Relaxed structures from a DFT study of Pt on W's site in W (Im-3m)

They can include metastable forms and reference structures, such as a clean host or a free molecule. Learned potentials proposed many of the starting structures, and made any amorphous part.

A periodic cell (PtW127), relaxed in PBEsol:
128
Lattice="0 12.6175 0 12.6175 0 0 0 0 -12.6175" pbc="T T T"
W 0.001 0 -12.571
W 1.606 1.605 -11.071
W 11.013 1.605 -11.071
W 1.605 11.013 -11.07
W 11.014 11.013 -11.07
W 4.733 1.576 -11.041
W 7.886 1.576 -11.041
W 1.577 4.733 -11.041
W 4.732 4.732 -11.041
W 7.886 4.732 -11.041
W 11.042 4.733 -11.041
W 1.577 7.885 -11.041
W 4.732 7.886 -11.041
W 7.886 7.886 -11.041
W 11.042 7.885 -11.041
W 4.733 11.042 -11.041
W 7.886 11.042 -11.041
Pt 0.001 0.005 -9.462
W 3.106 0 -9.465
W 6.309 0 -9.465
W 9.512 0 -9.465
W 0.001 3.106 -9.465
W 3.154 3.154 -9.465
W 6.309 3.153 -9.465
W 9.465 3.154 -9.465
W 0.001 6.309 -9.465
W 3.153 6.309 -9.465
W 6.309 6.309 -9.465
W 9.466 6.309 -9.465
W 0.001 9.511 -9.465
W 3.154 9.464 -9.465
W 6.309 9.465 -9.465
W 9.465 9.464 -9.465
W 1.607 1.606 -7.859
W 4.733 1.576 -7.889
W 7.885 1.576 -7.889
W 11.012 1.606 -7.86
W 1.577 4.733 -7.889
W 4.732 4.732 -7.889
W 7.886 4.732 -7.889
W 11.042 4.733 -7.889
W 1.577 7.885 -7.889
W 4.732 7.886 -7.889
W 7.886 7.886 -7.889
W 11.042 7.885 -7.889
W 1.605 11.012 -7.861
W 4.733 11.042 -7.889
W 7.886 11.042 -7.889
W 11.013 11.012 -7.861
W 0.001 0 -6.359
W 3.154 0 -6.312
W 6.309 0 -6.313
W 9.465 0 -6.312
W 0.001 3.154 -6.312
W 3.163 3.163 -6.303
W 6.309 3.155 -6.31
W 9.456 3.162 -6.303
W 0.001 6.309 -6.312
W 3.156 6.309 -6.31
W 6.309 6.309 -6.307
W 9.463 6.309 -6.31
W 0.001 9.464 -6.312
W 3.163 9.456 -6.303
W 6.309 9.463 -6.31
W 9.456 9.456 -6.303
W 1.577 1.576 -4.732
W 4.732 1.576 -4.733
W 7.886 1.576 -4.733
W 11.042 1.576 -4.733
W 1.577 4.732 -4.733
W 4.733 4.733 -4.733
W 7.886 4.733 -4.733
W 11.042 4.732 -4.733
W 1.577 7.886 -4.733
W 4.733 7.885 -4.733
W 7.886 7.885 -4.733
W 11.042 7.886 -4.733
W 1.577 11.042 -4.733
W 4.732 11.042 -4.733
W 7.886 11.042 -4.733
W 11.042 11.042 -4.733
W 0.001 0 -3.157
W 3.153 0 -3.156
W 6.309 0 -3.156
W 9.466 0 -3.156
W 0.001 3.153 -3.156
W 3.156 3.155 -3.156
W 6.309 3.158 -3.156
W 9.463 3.156 -3.156
W 0.001 6.309 -3.156
W 3.158 6.309 -3.156
W 6.309 6.309 -3.156
W 9.46 6.309 -3.156
W 0.001 9.465 -3.156
W 3.156 9.463 -3.156
W 6.309 9.46 -3.156
W 9.463 9.463 -3.156
W 1.577 1.576 -1.58
W 4.732 1.576 -1.579
W 7.886 1.576 -1.579
W 11.042 1.576 -1.58
W 1.577 4.732 -1.579
W 4.733 4.733 -1.58
W 7.886 4.733 -1.58
W 11.042 4.732 -1.579
W 1.577 7.886 -1.579
W 4.733 7.885 -1.58
W 7.886 7.885 -1.58
W 11.042 7.886 -1.579
W 1.577 11.042 -1.58
W 4.732 11.042 -1.579
W 7.886 11.042 -1.579
W 11.042 11.042 -1.58
W 3.154 0 -0.001
W 6.309 0 0
W 9.465 0 -0.001
W 0.001 3.154 -0.001
W 3.163 3.162 -0.009
W 6.309 3.155 -0.003
W 9.456 3.162 -0.009
W 0.001 6.309 0
W 3.156 6.309 -0.003
W 6.309 6.309 -0.005
W 9.463 6.309 -0.003
W 0.001 9.464 -0.001
W 3.162 9.456 -0.009
W 6.309 9.463 -0.003
W 9.456 9.456 -0.009
